Relaxed crystal structures

UPdSb (P63/mmc), relaxed in r2SCAN+rVV10:
{"group": "P6_3/mmc", "cell": {"a": 4.606, "c": 7.598}, "sites": [["U", "2a", 0, 0, 0], ["Pd", "2c", "1/3", "2/3", 0.25], ["Sb", "2d", "1/3", "2/3", 0.75]]}

BaNiSb (P63/mmc), relaxed in r2SCAN+rVV10:
{"group": "P6_3/mmc", "cell": {"a": 4.39, "c": 9.934}, "sites": [["Ba", "2a", 0, 0, 0], ["Ni", "2c", "1/3", "2/3", 0.25], ["Sb", "2d", "1/3", "2/3", 0.75]]}

NaPtSb (P63/mmc), relaxed in r2SCAN+rVV10:
{"group": "P6_3/mmc", "cell": {"a": 4.724, "c": 5.946}, "sites": [["Na", "2a", 0, 0, 0], ["Pt", "2c", "1/3", "2/3", 0.25], ["Sb", "2d", "1/3", "2/3", 0.75]]}

KPtSb (P63/mmc), relaxed in r2SCAN+rVV10:
{"group": "P6_3/mmc", "cell": {"a": 4.421, "c": 10.451}, "sites": [["K", "2a", 0, 0, 0], ["Pt", "2c", "1/3", "2/3", 0.25], ["Sb", "2d", "1/3", "2/3", 0.75]]}

KNiSb (P63/mmc), relaxed in r2SCAN+rVV10:
{"group": "P6_3/mmc", "cell": {"a": 4.226, "c": 10.714}, "sites": [["K", "2a", 0, 0, 0], ["Ni", "2c", "1/3", "2/3", 0.25], ["Sb", "2d", "1/3", "2/3", 0.75]]}
